Relaxed structures from a DFT study of gaseous ZrCp(OH)2; name: (cyclopentadienyl)dihydroxozirconium

They can include metastable forms and fragments. An ion may have rearranged or come apart. Learned potentials proposed many of the starting structures.

The neutral form of ZrCp(OH)2 (5 C, 7 H, 2 O and 1 Zr atoms, doublet), relaxed in ωB97X-D3(BJ):
15
pbc="F F F"
Zr 1.027 0.117 0.472
C -0.793 0.829 -1.137
C -1.326 0.872 0.183
C -1.375 -0.463 0.668
C -0.84 -1.321 -0.33
C -0.496 -0.513 -1.451
H -0.617 1.692 -1.781
H -1.677 1.762 0.705
H -1.728 -0.772 1.653
H -0.754 -2.406 -0.272
H -0.046 -0.868 -2.379
O 1.448 -0.229 2.337
H 1.553 -0.426 3.265
O 2.526 0.715 -0.615
H 3.1 1.01 -1.319

The cation of ZrCp(OH)2 (5 C, 7 H, 2 O and 1 Zr atoms, charge +1, singlet), relaxed in ωB97X-D3(BJ):
15
pbc="F F F"
Zr 1.013 0.129 0.425
C -0.781 0.82 -1.133
C -1.315 0.863 0.194
C -1.382 -0.465 0.688
C -0.829 -1.32 -0.299
C -0.481 -0.523 -1.437
H -0.625 1.678 -1.79
H -1.663 1.758 0.716
H -1.748 -0.769 1.67
H -0.735 -2.406 -0.225
H -0.052 -0.891 -2.371
O 1.418 -0.21 2.24
H 1.552 -0.402 3.173
O 2.473 0.717 -0.622
H 3.155 1.021 -1.228
